Relaxed surfaces of IrRuSiP (P21/c)

Miller indices refer to the conventional cell with roughly a = 6.4 Å, b = 5.5 Å, c = 7.0 Å, beta = 117.3°. A slab's termination, or an adsorbate's site, needn't be the most stable one. Unless it was free, the lattice is the bulk crystal's, which may come from another functional.

A (100) slab (8 Ir, 8 P, 8 Ru and 8 Si atoms), relaxed in r2SCAN:
32
Lattice="5.5097 0 0 0 6.9419 0 0 0 24.799" pbc="T T F"
P 4.532 1.455 7.37
P 3.733 4.926 7.37
Ir 2.749 0.027 8.213
Ir 0.006 3.498 8.213
Ru 2.844 2.919 8.411
Ru 5.421 6.39 8.411
Si 1.006 1.473 8.921
Si 1.749 4.944 8.921
Si 4.469 2.812 10.139
Si 3.796 6.283 10.139
Ru 2.71 1.365 11.023
Ru 0.045 4.836 11.023
Ir 5.479 0.845 11.109
Ir 2.786 4.316 11.109
P 1.015 2.832 11.832
P 1.74 6.303 11.832
P 3.77 0.639 12.967
P 4.494 4.11 12.967
Ir 2.724 2.626 13.69
Ir 0.031 6.097 13.69
Ru 5.465 2.106 13.776
Ru 2.8 5.577 13.776
Si 1.714 0.659 14.659
Si 1.041 4.13 14.659
Si 3.761 1.998 15.878
Si 4.503 5.469 15.878
Ru 0.089 0.552 16.388
Ru 2.666 4.023 16.388
Ir 5.504 3.444 16.586
Ir 2.761 6.915 16.586
P 1.777 2.016 17.429
P 0.978 5.487 17.429

A (10-1) slab (8 Ir, 8 P, 8 Ru and 8 Si atoms), relaxed in r2SCAN:
32
Lattice="5.5097 0 0 0 6.8713 0 0 0 25.2086" pbc="T T F"
P 1.014 1.65 7.52
Si 1.815 5.053 7.622
Ru 0.019 6.522 8.224
Ir 2.813 3.021 8.38
Ir 2.716 0.158 8.627
Ru 0.138 3.557 8.663
P 4.515 1.569 9.101
Si 3.85 5.041 9.159
Si 0.983 0.178 10.288
P 1.746 3.649 10.324
Ru 2.73 1.704 11.159
Ir 5.48 2.148 11.236
Ir 5.431 5.047 11.168
Ru 2.666 5.576 11.361
Si 4.428 0.194 12.06
P 3.736 3.591 12.084
Si 1.673 2.358 13.149
P 0.981 5.833 13.124
Ru 5.421 3.849 13.847
Ir 2.726 0.405 13.973
Ir 2.676 4.378 14.041
Ru 5.485 0.849 14.05
Si 3.738 2.374 14.921
P 4.5 5.776 14.885
Si 1.095 4.384 16.05
P 1.76 0.984 16.107
Ru 2.893 5.867 16.545
Ir 5.47 2.395 16.582
Ir 0.058 6.403 16.829
Ru 2.774 2.902 16.984
Si 4.57 4.371 17.587
P 3.769 0.903 17.689

A (001) slab (8 Ir, 8 P, 8 Ru and 8 Si atoms), relaxed in r2SCAN:
32
Lattice="5.5097 0 0 0 6.603 0 0 0 25.9414" pbc="T T F"
P 0.995 0.93 7.186
Si 0.961 4.125 8.089
Ru 2.55 6.029 8.241
Ir 2.587 2.301 8.37
Ir 5.309 6.07 8.612
Ru 5.373 2.204 8.818
Si 3.844 4.144 9.232
P 3.728 0.815 9.704
P 1.699 5.816 10.29
Si 1.62 2.425 10.534
Ru 0.021 4.312 10.989
Ir 0.04 0.643 11.305
Ir 2.778 4.224 11.647
Ru 2.814 0.592 11.838
Si 4.488 2.508 12.399
P 4.488 5.704 12.686
P 1.022 4.127 13.255
Si 1.022 0.72 13.543
Ru 2.695 2.636 14.104
Ir 2.732 5.607 14.295
Ir 5.469 2.585 14.636
Ru 5.489 5.519 14.952
Si 3.89 0.803 15.407
P 3.81 4.014 15.652
P 1.782 2.413 16.238
Si 1.666 5.686 16.709
Ru 0.137 1.024 17.124
Ir 0.201 3.76 17.329
Ir 2.923 0.926 17.571
Ru 2.96 3.802 17.7
Si 4.549 5.705 17.852
P 4.515 2.297 18.755
